Relaxed structures: amorphous In77Zn13Ge10 oxide

A learned potential made each cell by melting and quenching, and DFT then relaxed it at 0 K.

A cell of the glass, with its volume free (Ge4In30O58Zn5), relaxed in r2SCAN+rVV10:
97
Lattice="10.806 0 0 0 10.806 0 0 0 10.806" pbc="T T T"
In 3.453 8.372 0.071
O 7.294 3.854 0.248
O 2.373 6.522 0.302
O 4.698 1.721 0.36
In 0.26 2.814 0.358
O 2.332 10.148 0.41
Ge 8.998 7.958 0.451
O 10.554 4.922 0.673
In 8.571 0.45 0.794
In 6.072 5.527 0.901
O 5.307 9.41 1.03
O 4.15 4.718 1.226
O 8.689 9.372 1.549
O 9.596 2.093 1.634
Zn 3.287 2.902 1.582
In 5.041 0.495 1.961
O 9.589 7.185 2.034
O 7.058 1.056 2.316
Ge 10.278 5.576 2.293
In 2.615 5.813 2.289
O 6.646 6.958 2.294
In 7.923 3.08 2.374
O 1.76 3.828 2.451
O 3.256 7.788 2.584
O 6.305 4.285 2.846
In 5.284 8.389 2.925
O 4.123 2.068 3.11
O 9.016 4.73 3.165
O 0.717 5.926 3.513
In 9.101 8.752 3.526
O 4.013 10.167 3.51
In 7.311 5.883 3.966
In 2.243 9.029 4.036
O 6.918 9.304 3.985
O 3.506 5.283 4.26
O 0.273 8.569 4.293
In 7.288 0.547 4.429
In 5.116 3.522 4.383
O 9.308 10.673 4.471
O 8.112 2.529 4.6
In 1.692 3.94 4.594
O 1.14 1.943 4.688
In 3.523 0.984 4.868
O 5.32 7.27 4.885
O 8.643 7.169 4.965
In 9.988 1.851 5.092
O 5.613 1.519 5.273
O 6.361 4.809 5.535
Ge 3.866 6.466 5.521
O 3.469 3.041 5.65
In 0.006 6.925 5.567
O 2.646 7.724 5.747
O 2.177 10.449 5.728
In 6.433 8.698 5.99
O 0.97 5.182 6.209
Zn 9.468 9.852 6.356
O 4.772 9.918 6.452
O 9.806 3.525 6.586
In 7.801 3.867 6.593
O 7.513 10.431 6.594
Zn 1.233 1.01 6.861
O 10.087 0.756 7.009
O 4.091 5.696 7.072
O 10.041 8.218 7.143
In 5.84 0.759 7.255
In 3.05 9.303 7.435
O 1.439 2.806 7.479
In 3.375 3.628 7.673
Ge 0.292 4.183 7.749
O 7.207 2.344 7.881
O 6.6 7.834 7.867
O 7.603 5.257 8.217
O 4.424 1.812 8.35
In 8.628 7.223 8.34
O 1.912 0.067 8.429
O 10.24 5.734 8.426
In 5.649 6.021 8.444
In 9.035 1.452 8.65
O 1.847 4.816 8.839
O 2.099 8.216 8.953
O 4.42 9.766 9.239
O 10.045 3.264 9.269
O 4.782 4.279 9.258
In 0.969 6.573 9.577
In 6.061 2.606 9.812
O 8.282 8.932 9.798
In 0.747 9.832 9.844
In 3.263 0.812 9.893
In 6.244 9.063 9.866
O 7.333 0.817 9.953
Zn 8.816 4.711 9.96
O 10.234 0.593 10.217
O 5.262 7.075 10.286
Zn 3.117 4.659 10.366
O 10.607 8.082 10.48
O 8.178 6.512 10.561
O 2.232 2.599 10.687

A cell of the glass, with its volume free (Ge4In30O58Zn5), relaxed in r2SCAN+rVV10:
97
Lattice="10.9127 0 0 0 10.9127 0 0 0 10.9127" pbc="T T T"
In 6.394 4.773 0.09
O 0.467 7.866 0.186
O 6.454 1.035 0.258
O 4.71 3.636 0.38
O 2.685 5.805 0.436
In 5.122 7.826 0.43
O 9.377 1.745 0.474
Zn 7.193 10.129 0.472
Zn 8.275 7.052 0.798
Zn 2.732 10.239 0.785
In 4.619 1.727 0.94
In 10.261 0.025 1.165
O 8.001 4.1 1.299
O 6.298 6.448 1.379
O 0.006 4.237 1.712
In 7.709 2.078 1.764
O 5.947 9.178 1.802
Ge 0.616 8.243 1.907
O 10.023 9.109 2.134
In 1.894 4.926 2.172
O 3.652 0.394 2.255
O 1.775 9.5 2.308
O 7.951 10.905 2.439
O 8.667 6.849 2.556
O 5.813 2.007 2.839
In 9.246 4.846 2.832
O 1.055 6.873 2.851
O 0.032 0.819 3.049
O 3.785 4.701 3.106
In 5.716 10.77 3.071
In 6.436 6.735 3.396
In 2.044 0.326 3.662
O 8.865 2.813 3.742
In 8.81 9.415 3.766
O 6.619 4.805 4.116
O 1.331 4.836 4.243
O 4.59 7.534 4.215
Ge 9.893 1.504 4.339
In 5.017 3.378 4.326
In 3.069 6.185 4.566
Zn 0.129 6.521 4.612
O 7.248 8.269 4.551
O 3.247 1.939 4.842
O 9.324 5.608 4.849
O 8.834 0.266 5.075
O 10.152 8.427 5.113
O 5.438 10.62 5.107
Zn 1.987 3.379 5.271
O 0.298 1.951 5.386
O 2.004 10.304 5.462
In 7.928 4.139 5.599
O 3.952 4.744 5.857
O 1.602 7.088 5.868
In 5.18 8.617 5.904
O 6.436 2.642 5.957
In 8.516 7.394 6.065
In 7.039 0.267 6.382
In 3.487 0.571 6.509
In 0.775 9.043 6.562
O 1.484 4.013 7.038
O 9.22 3.618 7.11
O 7.393 5.894 7.122
O 7.05 8.955 7.066
O 4.931 6.963 7.223
In 0.084 2.591 7.335
O 3.878 9.539 7.334
Ge 4.247 5.385 7.465
In 0.88 5.901 7.553
O 9.885 6.857 7.588
O 5.231 0.918 7.764
O 2.013 1.203 7.944
O 10.208 9.869 7.914
O 7.901 1.207 7.968
In 6.366 2.669 8.145
O 4.675 3.944 8.393
O 1.129 7.952 8.441
In 8.846 5.157 8.537
O 2.829 5.785 8.541
In 6.581 7.433 8.555
In 9.291 0.41 9.131
In 4.679 10.271 9.104
O 10.818 1.83 9.226
In 10.084 8.283 9.321
O 7.441 3.884 9.441
O 10.746 4.908 9.391
Ge 1.763 1.263 9.691
O 5.361 6.285 9.854
O 8.376 7.015 9.86
O 6.191 9.093 9.898
In 3.257 4.286 10.008
In 2.234 7.329 10.024
O 3.511 0.736 10.253
O 1.851 2.844 10.585
O 3.503 8.858 10.566
O 9.039 9.866 10.576
O 1.061 0.039 10.805
In 10.562 3.393 10.786

A cell of the glass, with its volume free (Ge4In30O58Zn5), relaxed in r2SCAN+rVV10:
97
Lattice="10.8053 0 0 0 10.8053 0 0 0 10.8053" pbc="T T T"
O 6.073 5.079 0.118
O 3.582 7.834 0.293
O 3.254 4.305 0.416
Zn 7.988 5.062 0.426
O 5.916 2.005 0.719
O 7.519 9.838 0.748
In 1.533 3.202 0.969
In 2.33 6.185 0.959
In 9.483 1.856 1.209
O 9.263 3.907 1.281
O 8.812 6.692 1.262
O 3.09 1.726 1.36
O 4.729 10.391 1.503
In 4.766 3.473 1.627
O 0.636 7.311 1.593
O 6.044 7.575 1.799
O 0.605 1.524 2.014
In 6.472 0.46 2.109
In 8.053 8.389 2.198
In 3.956 8.66 2.245
O 2.002 9.754 2.188
O 1.112 4.748 2.328
Ge 2.119 0.672 2.446
O 6.427 4.149 2.741
In 9.895 5.368 2.682
O 3.637 6.48 2.693
O 8.193 1.46 2.819
O 9.658 9.695 2.796
In 5.657 6.02 3.121
In 0.508 8.619 3.266
O 3.721 3.775 3.512
O 7.119 9.576 3.718
O 5.601 1.23 3.957
O 9.411 6.984 4.035
O 2.568 0.955 4.085
In 2.428 5.275 4.065
In 7.167 2.923 4.295
O 3.959 8.948 4.322
In 8.951 0.118 4.381
O 9.056 3.988 4.354
O 1.353 7.053 4.375
O 10.574 1.549 4.944
In 4.004 2.267 4.889
O 6.564 6.155 4.921
In 5.531 10.089 4.992
O 0.722 4.451 5.191
Ge 10.266 3.211 5.4
In 7.834 7.799 5.396
O 0.918 9.52 5.35
Zn 1.333 0.598 5.649
O 7.846 1.456 5.736
In 10.657 6.292 5.714
O 5.613 3.366 5.842
In 2.631 8.18 5.76
O 3.386 6.108 5.913
O 8.885 9.572 5.969
O 6.058 8.437 6.31
O 2.754 1.74 6.537
In 5.312 5.463 6.49
O 5.299 0.259 6.824
O 9.149 7.067 6.908
O 9.822 3.218 7.11
Zn 6.195 1.956 7.176
O 1.046 7.28 7.181
In 10.498 9.005 7.196
O 2.841 9.307 7.537
Zn 3.51 0.272 7.639
In 8.878 1.327 7.59
O 10.699 0.254 7.753
O 1.414 4.167 7.891
O 6.577 5.592 8.091
In 2.47 5.937 8.111
In 6.075 9.418 8.069
O 4.142 4.574 8.155
In 2.936 2.885 8.33
O 7.526 2.655 8.487
Zn 8.073 6.678 8.459
O 7.691 10.628 8.647
O 3.998 7.27 8.735
O 4.855 2.094 8.89
In 10.488 4.152 8.961
In 5.987 3.881 9.187
Ge 3.118 8.732 9.325
O 2.559 1.059 9.377
O 9.638 8.7 9.387
O 7.039 8.113 9.473
O 4.543 9.855 9.467
O 9.201 5.59 9.643
In 0.682 0.302 9.698
O 1.496 9.137 9.888
O 1.215 5.935 9.954
Ge 8.405 9.828 10.041
O 0.216 2.581 10.256
In 5.509 7.08 10.47
O 9.591 0.327 10.576
In 4.389 0.839 10.602
In 10.459 7.201 10.572

A cell of the glass, with its volume free (Ge4In30O58Zn5), relaxed in r2SCAN+rVV10:
97
Lattice="10.8937 0 0 0 10.8937 0 0 0 10.8937" pbc="T T T"
O 4.72 1.258 0.235
O 9.226 5.797 0.302
O 6.147 5.948 0.334
O 7.32 3.28 0.614
In 10.084 7.657 0.619
In 8.132 10.319 0.823
O 3.888 4.309 0.861
O 1.052 5.305 0.882
In 4.25 9.977 0.891
O 1.116 8.301 0.96
O 10.081 2.845 1.319
In 2.549 6.742 1.326
O 10.337 10.756 1.299
In 3.285 2.304 1.535
In 6.245 7.798 1.521
O 4.182 8.012 1.589
O 8.403 8.545 1.815
Ge 8.461 2.62 1.909
In 5.842 4.429 1.867
O 6.081 10.041 1.946
O 2.722 0.088 2.043
In 10.172 4.917 1.952
O 7.929 1.042 2.379
In 0.912 9.766 2.429
O 5.223 2.499 2.687
O 10.144 6.867 2.822
O 8.073 4.077 2.883
O 7.224 6.856 3.145
In 6.028 0.655 3.341
O 2.432 2.654 3.438
O 2.538 6.368 3.358
Ge 8.773 7.802 3.454
O 5.07 5.016 3.663
O 0.164 4.535 3.786
O 10.064 9.337 3.814
Zn 2.651 0.366 4.057
O 9.56 2.222 4.224
O 1.992 9.225 4.308
In 4.132 3.375 4.4
Ge 1.384 5.661 4.364
In 9.241 0.256 4.597
Zn 6.011 6.327 4.611
O 4.398 0.853 4.665
In 0.663 2.751 4.714
O 7.243 10.659 4.795
O 0.998 0.738 4.969
In 8.264 3.688 4.961
O 5.265 8.017 4.976
O 8.495 7.87 5.26
O 2.151 4.51 5.599
O 0.704 6.732 5.58
In 3.477 8.679 5.748
In 0.237 8.794 5.678
O 7.157 5.335 5.861
O 6.975 2.359 5.979
In 6.74 9.051 5.971
O 9.669 4.553 6.304
O 4.543 3.28 6.444
In 5.186 1.131 6.541
O 9.974 10.528 6.468
O 0.41 2.662 6.924
In 8.922 6.454 6.864
O 4.906 9.889 6.912
In 0.948 0.568 7.146
O 1.838 9.46 7.073
Zn 2.725 3.236 7.183
In 6.437 3.97 7.267
In 1.636 5.885 7.332
O 3.231 7.177 7.278
O 2.896 1.343 7.505
O 10.285 7.917 7.514
Ge 10.094 3.67 7.891
O 7.449 9.346 7.894
O 8.334 3.608 8.421
In 9.499 9.718 8.374
O 0.068 5.191 8.48
O 7.548 6.349 8.472
O 5.511 1.036 8.587
O 2.749 4.437 8.699
In 2.552 8.485 8.825
Zn 5.622 9.92 8.792
O 0.271 10.834 9.06
O 5.825 3.954 9.256
Zn 7.374 7.97 9.398
In 3.393 1.156 9.477
O 10.593 2.891 9.46
O 3.559 9.98 9.771
In 7.766 4.962 10.038
In 4.35 5.291 9.954
In 6.562 1.943 10.08
In 1.218 4.132 10.142
O 2.958 6.851 10.081
O 9.013 8.818 10.191
O 8.335 0.851 10.254
O 6.19 9.027 10.478
In 10.657 1.213 10.669
O 1.947 2.12 10.748

A cell of the glass, with its volume free (Ge4In32O61Zn5), relaxed in r2SCAN+rVV10:
102
Lattice="11.0417 0 0 0 11.0417 0 0 0 11.0417" pbc="T T T"
In 5.646 2.245 0.045
O 10.217 8.482 0.013
O 1.109 0.882 0.077
O 8.249 6.417 0.088
O 2.495 6.573 0.279
O 7.424 9.32 0.401
In 3.36 4.602 0.473
Ge 8.6 8.062 0.649
Zn 0.48 6.773 0.749
In 0.333 2.791 0.838
In 0.63 9.931 0.922
O 5.125 5.734 1.033
In 8.945 4.623 1.093
O 4.408 9.198 1.111
O 6.491 0.805 1.226
In 2.936 1.088 1.385
O 4.117 2.842 1.52
In 8.559 0.778 1.642
O 11.003 5.098 1.609
In 4.062 7.274 1.868
O 9.54 2.624 2.05
In 6.069 9.931 2.122
O 0.697 8.102 2.275
O 10.381 10.862 2.339
O 8.813 7.847 2.374
O 1.53 2.461 2.525
O 2.892 5.245 2.504
O 2.106 10.602 2.458
O 8.017 4.794 2.919
O 5.854 7.827 3.183
O 7.838 10.534 3.154
In 1.025 5.39 3.4
In 3.292 3.406 3.522
O 3.155 8.035 3.599
In 7.522 6.669 3.69
In 9.518 9.412 3.748
In 0.833 0.716 3.754
Ge 1.501 8.51 3.807
In 9.077 3.251 4.048
O 5.295 10.593 4.005
O 4.871 2.659 4.49
O 10.534 4.58 4.62
O 0.506 9.733 4.59
Zn 7.091 0.264 4.848
O 1.013 7.034 4.848
O 9.022 7.677 4.929
In 4.744 8.669 4.9
O 2.281 1.703 4.977
Zn 6.158 3.867 5.018
O 10.58 1.793 5.136
O 7.58 2.304 5.059
O 2.278 4.523 5.052
In 4.111 0.771 5.292
O 7.239 5.388 5.367
O 8.865 10.458 5.602
O 3.245 9.932 5.762
In 10.288 6.247 5.858
In 0.997 3.138 6.026
O 4.188 7.123 6.289
O 6.387 8.566 6.261
O 5.839 0.672 6.499
In 2.422 6.161 6.502
In 8.336 8.77 6.71
In 10.24 0.527 6.868
O 0.53 5.036 7.062
In 7.105 2.191 7.171
O 5.714 3.966 7.204
Zn 2.038 9.613 7.195
In 7.546 5.484 7.397
O 9.277 6.888 7.526
O 0.173 9.94 7.65
O 8.458 3.726 7.866
O 1.689 7.72 7.909
In 5.245 8.001 7.907
O 8.642 1.004 8.025
O 3.655 2.217 7.965
O 0.608 2.256 7.951
Zn 4.876 0.492 8.212
Ge 4.285 3.825 8.241
O 2.961 4.977 8.202
O 3.028 10.704 8.501
O 6.432 6.5 8.729
O 8.641 9.145 8.712
In 10.55 8.287 8.846
In 0.638 4.436 9.033
O 5.678 9.835 9.003
In 2.107 1.402 9.25
O 6.445 1.536 9.241
O 3.937 7.718 9.488
In 8.684 2.523 9.593
In 7.567 10.646 9.632
Ge 2.195 7.399 9.681
O 0.506 6.495 9.766
O 4.821 3.995 9.949
In 3.907 9.769 10.245
O 10.171 3.753 10.41
O 1.746 9.023 10.396
O 1.885 3.457 10.467
In 6.37 5.543 10.513
O 3.939 0.872 10.646
O 9.02 0.77 10.689
O 7.38 3.688 10.97

A cell of the glass, with its volume free (Ge4In32O62Zn6), relaxed in r2SCAN+rVV10:
104
Lattice="11.1006 0 0 0 11.1006 0 0 0 11.1006" pbc="T T T"
O 3.217 0.851 0.046
In 11.006 9.252 0.005
O 5.344 2.284 0.101
O 8.15 2.278 0.171
Zn 0.33 3.646 0.287
O 1.308 5.581 0.268
O 7.062 5.291 0.402
Zn 8.854 6.107 0.359
O 2.212 3.006 0.767
In 9.798 1.145 0.917
O 1.439 8.264 0.866
In 7.995 9.594 1.079
In 5.06 0.431 1.406
In 5.575 6.407 1.414
In 6.899 3.391 1.487
O 0.381 10.932 1.623
In 2.978 4.717 1.74
O 9.822 8.553 1.708
In 1.862 1.209 1.803
O 10.849 2.663 1.938
O 3.529 6.75 1.879
In 0.405 6.799 1.92
O 9.647 5.864 2.157
O 5.136 4.469 2.259
O 8.875 11.083 2.473
O 6.153 1.788 2.644
O 6.375 10.071 2.577
O 3.45 0.051 2.683
O 6.679 7.439 2.838
O 1.297 5.021 3.054
In 10.589 9.732 3.232
In 10.203 4.106 3.288
O 7.802 4.259 3.32
Zn 7.373 0.666 3.518
O 2.746 2.362 3.557
O 0.993 7.888 3.708
Ge 5.912 8.825 3.735
In 8.285 6.434 3.848
O 4.229 8.738 3.942
In 2.968 7.153 3.979
Ge 3.301 0.809 4.299
In 5.738 4.415 4.254
O 3.771 5.241 4.502
O 9.265 8.223 4.506
In 2.09 3.993 4.824
O 9.945 5.603 4.848
O 1.827 0.17 4.999
O 0.034 3.122 4.996
Zn 0.033 1.25 5.241
Zn 10.918 7.315 5.201
O 10.518 10.506 5.163
O 7.854 0.472 5.341
O 4.732 0.608 5.253
O 6.709 6.031 5.388
O 6.589 8.89 5.363
In 8.586 9.693 5.817
O 6.091 3.288 5.958
O 1.364 5.652 6.151
O 3.504 7.554 6.299
O 2.642 2.799 6.446
In 10.527 4.606 6.569
In 7.442 1.851 6.729
In 5.569 7.396 6.717
O 0.841 8.198 6.678
In 1.16 10.217 6.766
O 8.78 3.51 6.996
Ge 2.069 6.966 7.113
In 4.659 10.813 7.094
In 7.227 4.905 7.152
O 0.073 0.915 7.261
In 4.453 3.167 7.341
O 4.983 5.158 7.72
O 9.835 6.19 7.85
O 9.057 9.514 7.812
O 2.756 11.081 7.837
O 5.571 9.182 7.896
O 5.661 1.371 7.951
In 1.439 2.201 8.135
O 6.977 6.733 8.224
O 0.243 3.894 8.36
O 8.381 1.283 8.549
O 2.033 6.698 8.841
In 8.71 7.741 8.834
In 10.03 0.05 8.872
O 3.246 2.611 9.036
O 7.032 3.688 9.013
In 9.219 3.179 9.294
O 0.701 10.059 9.313
In 0.166 5.824 9.457
In 5.713 5.201 9.723
Zn 2.54 10.64 9.782
In 6.727 1.432 9.858
In 5.641 8.916 9.964
O 10.849 1.872 10.128
O 3.637 9.209 10.321
O 10.107 7.379 10.363
O 9.892 4.62 10.605
O 4.945 6.964 10.571
Ge 3.64 2.681 10.738
O 7.477 8.174 10.708
O 4.02 4.471 10.831
In 2.853 7.318 10.83
O 9.322 10.545 10.771
O 6.307 10.736 10.971
